Relaxed structures from a DFT study of an interstitial O2 molecule in amorphous In-Ga-Zn oxide (In:Ga:Zn = 3:1:1)

They can include metastable forms and reference structures, such as a clean host or a free molecule. Learned potentials proposed many of the starting structures, and made any amorphous part.

A periodic cell (Ga14In42O100Zn14, charge -2), relaxed in r2SCAN:
170
Lattice="12.9138 0 0 0 12.9138 0 0 0 12.9138" pbc="T T T"
In 10.249 11.175 0.015
O 3.85 12.582 0.203
Ga 5.231 0.892 0.347
O 8.519 9.885 0.318
O 4.109 2.498 0.424
O 11.135 1.906 0.498
Ga 9.28 1.568 0.599
O 1.233 5.817 0.721
O 11.579 8.326 0.72
In 2.05 2.707 0.848
Zn 2.277 9.245 0.963
In 0.206 12.653 1.02
O 11.257 5.006 1.099
O 8.541 6.149 1.065
O 0.891 10.684 1.056
O 5.995 5.106 1.225
Ga 3.005 5.919 1.25
O 6.434 11.859 1.284
O 6.243 8.38 1.536
O 3.678 7.548 1.561
O 6.231 1.593 1.682
O 11.325 11.302 1.736
In 12.486 6.584 1.792
Ga 12.446 9.636 1.768
O 1.937 0.563 2.066
Ga 11.855 2.584 2.074
In 5.218 3.431 2.13
O 0.978 8.248 2.142
O 3.183 4.351 2.216
O 3.539 10.097 2.213
In 7.388 10.085 2.184
In 3.434 12.066 2.237
O 0.669 3.165 2.295
Ga 7.345 0.184 2.433
O 8.929 1.289 2.416
In 7.037 6.574 2.538
In 9.821 5.016 2.708
O 12.152 0.762 2.76
In 4.628 8.628 3.146
O 8.476 11.635 3.05
O 8.32 8.459 3.319
In 10.376 12.488 3.298
O 10.841 3.299 3.399
O 11.926 9.287 3.509
O 7.961 4.988 3.564
O 10.993 6.572 3.613
O 0.746 5.973 3.69
Ga 1.436 7.732 3.847
In 0.994 0.692 3.973
In 1.886 4.103 3.962
O 6.028 10.068 4.016
O 5.349 3.28 4.127
O 5.879 7.189 4.142
O 6.796 0.634 4.211
In 10.179 8.505 4.195
O 4.068 12.544 4.188
O 3.182 7.554 4.254
O 1.137 11.504 4.298
Zn 8.398 1.747 4.521
O 2.483 2.09 4.543
Zn 4.491 1.606 4.643
O 10.811 11.056 4.848
O 10.027 0.842 5.046
Zn 6.883 4.225 4.982
Ga 12.647 10.358 4.953
In 6.059 11.869 5.134
O 0.684 8.635 5.244
In 12.148 5.628 5.256
In 7.222 8.82 5.304
O 0.295 3.751 5.423
In 11.333 2.546 5.455
In 4.398 6.557 5.613
O 3.038 4.742 5.691
In 2.781 11.412 5.653
O 12.901 1.085 5.818
O 10.46 4.534 5.801
O 8.092 3.01 5.971
O 9.157 8.311 6.004
Zn 1.477 2.282 6.319
O 3.005 9.492 6.323
O 7.662 11.015 6.265
O 5.779 5.132 6.351
In 9.715 11.907 6.39
O 5.09 1.686 6.514
O 5.807 8.046 6.672
O 4.71 11.632 6.726
O 0.367 6.492 6.791
Ga 1.65 8.254 6.797
O 12.828 10.691 6.752
In 4.401 3.663 7.104
O 2.126 12.769 7.095
Zn 1.867 5.226 7.219
O 3.066 7.001 7.275
Ga 9.59 4.235 7.428
In 7.066 1.951 7.461
Zn 6.78 6.512 7.483
O 8.497 0.374 7.628
In 0.123 12.588 7.6
O 2.737 2.374 7.7
O 11.062 2.759 7.672
In 4.525 9.639 7.72
O 11.02 0.015 7.78
O 8.328 5.494 7.917
Zn 9.336 8.782 7.895
In 3.938 0.412 8.022
O 10.053 10.511 8.016
Zn 12.109 9.714 8.296
O 0.875 8.586 8.446
In 7.253 11.711 8.447
Ga 9.974 1.396 8.461
O 5.904 3.232 8.665
O 3.412 4.713 8.715
O 10.91 5.185 8.687
O 6.281 9.985 8.688
O 5.982 0.479 8.777
O 8.76 2.841 8.774
O 0.664 4.582 8.813
In 12.706 6.614 8.862
Ga 3.821 6.537 9.014
O 2.889 10.665 8.962
Ga 12.005 3.603 9.128
O 11.144 8.044 9.105
O 5.715 6.357 9.192
O 8.201 7.991 9.188
O 12.53 11.424 9.421
O 4.22 8.376 9.498
O 3.899 11.608 9.521
O 0.216 2.05 9.645
In 2.119 3.113 9.576
Zn 6.666 4.734 9.627
In 9.409 6.381 9.605
In 10.348 11.695 9.758
O 2.161 6.797 9.966
In 6.346 8.423 10.03
In 2.221 8.912 10.139
O 3.516 1.539 10.205
O 10.31 0.927 10.262
In 5.619 1.902 10.313
O 8.287 11.592 10.253
Zn 9.218 3.136 10.701
O 8.282 4.941 10.735
O 11.197 3.575 10.913
O 12.531 6.311 11.09
Ga 0.271 11.141 11.129
O 10.665 10.154 11.221
O 0.505 9.317 11.272
In 12.009 1.564 11.412
O 5.896 3.731 11.366
In 11.609 8.287 11.408
O 1.965 11.731 11.421
Zn 2.428 0.637 11.498
In 1.58 5.764 11.601
O 9.983 6.932 11.612
In 4.002 11.044 11.612
O 6.098 0.476 11.718
O 2.219 3.764 11.653
O 5.847 10.058 11.691
O 6.705 7.298 11.828
Zn 4.174 4.128 11.991
Zn 11.136 5.202 12.08
O 3.246 9.109 12.144
In 7.274 11.612 12.095
O 12.067 12.334 12.091
O 3.732 5.972 12.398
O 0.948 1.373 12.57
O 8.558 2.939 12.567
In 7.405 4.736 12.634
In 4.933 7.928 12.786
In 8.524 7.868 12.767
O 8.937 12.771 12.895

A periodic cell (Ga14In42O100Zn14, charge -2), relaxed in HSE06:
170
Lattice="12.9138 0 0 0 12.9138 0 0 0 12.9138" pbc="T T T"
In 10.246 11.15 0.016
Ga 5.214 0.863 0.342
O 8.534 9.834 0.285
O 3.885 12.516 0.277
O 4.087 2.461 0.445
O 11.13 1.923 0.513
Ga 9.288 1.544 0.571
O 1.226 5.827 0.726
O 11.612 8.33 0.731
In 2.04 2.677 0.861
O 8.497 6.133 0.984
Zn 2.264 9.245 0.977
In 0.205 12.636 1.021
O 11.229 5.069 1.127
O 0.885 10.68 1.108
O 6 5.026 1.2
O 6.5 11.806 1.239
Ga 2.979 5.894 1.279
O 6.19 8.367 1.529
O 6.243 1.557 1.65
O 3.632 7.535 1.566
O 11.312 11.29 1.732
In 12.496 6.594 1.798
Ga 12.43 9.635 1.807
O 1.908 0.537 2.084
Ga 11.851 2.547 2.107
In 5.205 3.374 2.113
In 7.411 10.043 2.136
O 3.17 4.326 2.226
O 0.951 8.249 2.188
O 0.661 3.152 2.289
O 3.497 10.078 2.272
In 3.383 12.038 2.266
Ga 7.358 0.131 2.398
O 8.934 1.235 2.38
In 7.014 6.527 2.444
In 9.838 5.008 2.737
O 12.145 0.736 2.758
O 8.496 11.577 3.028
In 4.609 8.606 3.12
O 8.318 8.366 3.228
In 10.37 12.471 3.304
O 10.848 3.297 3.414
O 7.968 5.013 3.53
O 11.853 9.298 3.546
O 0.746 5.954 3.7
O 10.985 6.551 3.674
Ga 1.44 7.706 3.869
In 0.967 0.663 3.986
In 1.871 4.067 3.965
O 6.058 10.004 4.024
O 5.324 3.234 4.09
O 5.847 7.103 4.07
O 6.777 0.555 4.156
In 10.134 8.451 4.183
O 4.064 12.508 4.188
O 3.191 7.547 4.26
O 1.13 11.494 4.34
Zn 8.352 1.684 4.506
O 2.459 2.058 4.541
Zn 4.48 1.567 4.657
Zn 6.853 4.2 4.919
O 10.87 11.162 4.891
O 10.016 0.869 5.042
Ga 12.63 10.349 4.975
In 7.127 8.553 5.133
In 6.097 11.808 5.133
O 0.688 8.621 5.246
In 12.158 5.6 5.274
O 0.289 3.731 5.418
In 11.325 2.536 5.492
In 4.359 6.517 5.61
In 2.794 11.408 5.65
O 3.024 4.72 5.689
O 12.891 1.067 5.82
O 8.002 2.967 5.886
O 10.477 4.505 5.854
O 9.027 8.395 5.946
Zn 1.474 2.251 6.321
O 5.756 5.101 6.32
O 3.006 9.5 6.334
O 7.706 11.237 6.353
In 9.728 11.985 6.413
O 5.08 1.701 6.525
O 5.777 7.977 6.623
O 4.715 11.63 6.703
O 0.335 6.48 6.808
Ga 1.644 8.279 6.809
O 12.828 10.615 6.781
In 4.396 3.65 7.114
O 2.123 12.754 7.092
Zn 1.86 5.239 7.215
O 3.043 6.991 7.269
In 7.09 1.999 7.459
Ga 9.68 4.333 7.522
Zn 6.747 6.422 7.474
In 0.121 12.516 7.568
O 8.54 0.49 7.721
O 2.729 2.375 7.709
O 11.177 2.765 7.724
In 4.552 9.644 7.686
O 11.045 0.03 7.793
Zn 8.954 9.001 7.812
O 8.449 5.678 7.856
In 3.939 0.412 7.996
O 10.056 10.511 8.003
Zn 12.047 9.666 8.324
In 7.24 11.786 8.444
Ga 10.029 1.453 8.48
O 0.897 8.563 8.469
O 6.364 9.97 8.552
O 8.844 2.969 8.726
O 5.939 3.25 8.678
O 3.438 4.721 8.707
O 5.967 0.513 8.759
O 10.943 5.207 8.756
O 0.698 4.615 8.851
In 12.736 6.621 8.893
Ga 3.832 6.555 8.998
O 2.94 10.676 8.97
Ga 12.06 3.616 9.186
O 5.717 6.374 9.177
O 11.216 8.026 9.214
O 8.235 8.126 9.318
O 4.241 8.408 9.45
O 12.528 11.421 9.415
O 3.889 11.636 9.523
In 2.153 3.15 9.581
In 9.448 6.506 9.587
O 0.274 2.099 9.746
Zn 6.611 4.765 9.713
In 10.352 11.712 9.741
O 2.243 6.818 10.028
In 6.33 8.519 10.031
In 2.245 8.93 10.135
O 3.515 1.565 10.2
O 8.297 11.615 10.22
O 10.347 0.944 10.261
In 5.604 1.903 10.303
Zn 9.255 3.24 10.671
O 8.273 5.012 10.731
O 11.22 3.597 10.948
O 12.577 6.319 11.127
Ga 0.261 11.145 11.122
O 10.727 10.191 11.22
O 0.546 9.332 11.284
Zn 2.328 0.668 11.39
In 12.004 1.579 11.444
O 5.893 3.713 11.376
In 11.648 8.303 11.425
O 1.962 11.748 11.421
In 1.603 5.759 11.616
O 10.015 6.953 11.612
O 5.859 10.152 11.58
In 4 11.081 11.619
O 6.065 0.478 11.701
O 2.238 3.77 11.668
O 6.641 7.37 11.802
Zn 4.181 4.108 12.04
Zn 11.154 5.242 12.096
In 7.286 11.641 12.055
O 12.086 12.346 12.105
O 3.282 9.135 12.153
O 3.739 5.95 12.445
O 8.573 2.91 12.523
O 0.944 1.373 12.588
In 7.434 4.671 12.635
In 8.495 7.84 12.685
In 4.883 7.875 12.788
O 8.961 12.753 12.85

A periodic cell (Ga14In42O98Zn14), relaxed in r2SCAN:
168
Lattice="12.9138 0 0 0 12.9138 0 0 0 12.9138" pbc="T T T"
O 8.544 9.841 0.321
O 3.719 12.586 0.265
O 11.341 1.814 0.428
O 4.117 2.422 0.433
Ga 5.267 0.709 0.489
Ga 9.442 1.465 0.511
O 1.145 5.946 0.649
O 11.668 8.409 0.706
In 2.072 2.446 0.806
Zn 2.347 8.909 0.934
In 0.017 12.793 1.049
O 11.316 4.883 1.065
O 8.596 6.104 1.135
O 6.002 5.18 1.188
O 1.081 10.875 1.227
O 6.48 11.979 1.172
Ga 2.857 5.802 1.277
O 6.266 8.326 1.478
O 6.261 1.645 1.704
Ga 11.834 3.08 1.748
O 3.674 7.357 1.685
O 3.807 10.124 1.712
O 11.335 11.284 1.691
In 12.452 6.671 1.783
Ga 12.564 9.736 1.755
O 1.823 0.655 2.06
O 0.698 3.227 2.133
In 5.222 3.455 2.099
In 7.373 10.133 2.1
O 3.185 4.292 2.227
O 1.036 8.334 2.173
O 9.039 1.169 2.271
Ga 7.39 0.265 2.44
In 2.842 11.803 2.382
In 7.07 6.596 2.581
O 12.093 0.72 2.849
In 9.782 5.056 2.82
In 4.662 8.676 3.042
O 8.41 11.643 3.081
O 10.855 3.334 3.269
O 8.338 8.516 3.288
In 10.325 12.528 3.251
O 11.03 6.653 3.524
O 12.035 9.333 3.488
O 7.926 5.032 3.652
O 0.823 6.088 3.672
In 1.887 4.131 3.899
Ga 1.45 7.857 3.915
O 6.011 10.081 3.925
In 0.892 0.801 3.987
O 5.324 3.307 4.111
O 5.836 7.229 4.101
O 6.748 0.647 4.229
In 10.212 8.676 4.158
O 1.24 11.552 4.183
O 3.928 12.477 4.18
O 3.197 8 4.396
O 2.442 2.126 4.544
Zn 4.445 1.619 4.598
O 10.76 10.988 4.798
Ga 12.672 10.453 4.928
O 10.012 0.841 5.035
Zn 8.246 1.526 5.015
Zn 6.818 4.244 5.017
In 5.95 11.849 5.052
In 12.184 5.727 5.194
In 11.264 2.577 5.296
O 0.233 3.813 5.289
O 0.652 8.718 5.339
In 7.28 8.87 5.253
O 10.467 4.615 5.626
O 2.998 4.868 5.617
In 4.378 6.647 5.553
In 2.634 11.545 5.818
O 12.878 1.212 5.893
O 9.206 8.311 5.962
O 8.087 3.125 6.119
O 7.617 10.956 6.204
Zn 1.401 2.498 6.273
O 5.756 5.253 6.368
In 9.734 11.847 6.376
O 5.09 1.817 6.471
O 5.824 8.118 6.609
O 0.048 11.063 6.639
O 4.7 11.693 6.745
O 0.348 6.524 6.806
O 2.781 9.744 6.757
Ga 1.597 8.307 6.906
In 4.369 3.802 7.064
Ga 9.532 4.344 7.195
Zn 1.86 5.296 7.228
O 3.052 7.102 7.236
O 8.371 0.41 7.352
O 2.14 12.76 7.416
In 6.98 2.075 7.597
O 2.707 2.492 7.596
O 10.69 2.78 7.629
Zn 6.793 6.626 7.589
In 4.634 9.609 7.559
In 0.078 0.032 7.776
O 10.9 0.006 7.807
In 3.956 0.653 7.929
Zn 9.442 8.707 7.899
O 10.293 10.4 7.935
O 8.224 5.355 7.969
Zn 12.277 9.97 8.121
In 7.18 11.778 8.291
Ga 9.773 1.327 8.508
O 0.732 8.63 8.537
O 3.294 4.809 8.643
O 10.831 5.165 8.575
O 5.722 3.318 8.728
O 5.896 0.498 8.776
O 0.565 4.522 8.783
In 12.558 6.577 8.826
O 6.147 10.142 8.785
Ga 11.868 3.572 8.995
Ga 3.749 6.63 8.987
O 8.017 7.91 8.962
O 8.388 2.388 9.188
O 10.936 7.875 9.164
O 0.143 1.898 9.312
O 5.601 6.473 9.265
O 4.071 8.6 9.384
O 12.645 11.507 9.436
In 2.057 3.056 9.506
In 9.325 6.363 9.607
Zn 6.553 4.796 9.712
In 10.407 11.642 9.721
O 2.174 6.844 10.01
O 8.316 11.658 10.03
O 3.498 1.431 10.078
In 6.285 8.549 10.082
O 10.407 0.837 10.258
In 2.217 8.93 10.283
In 5.633 1.904 10.36
Zn 9.212 3.095 10.754
O 11.235 3.504 10.827
O 8.254 4.912 10.754
O 12.505 6.287 11.039
O 2.355 11.304 11.035
O 10.558 10.066 11.128
Ga 0.461 11.145 11.107
In 12.12 1.467 11.261
O 5.898 3.733 11.422
In 11.584 8.262 11.355
O 0.503 9.32 11.395
Zn 2.674 0.315 11.456
O 2.159 3.682 11.548
In 1.536 5.678 11.534
O 5.962 10.159 11.648
O 9.969 6.881 11.659
O 6.071 0.502 11.765
O 6.744 7.292 11.771
In 7.357 11.732 11.906
Zn 4.114 3.953 11.994
Zn 11.131 5.159 12.008
O 12.179 12.204 12.062
O 3.373 8.755 12.194
O 1.089 1.17 12.336
In 4.151 10.705 12.411
O 3.651 5.775 12.456
O 8.736 2.956 12.655
In 7.473 4.647 12.69
O 9.083 12.711 12.704
In 8.514 7.825 12.815
In 4.994 7.397 12.89
In 10.291 11.038 12.883
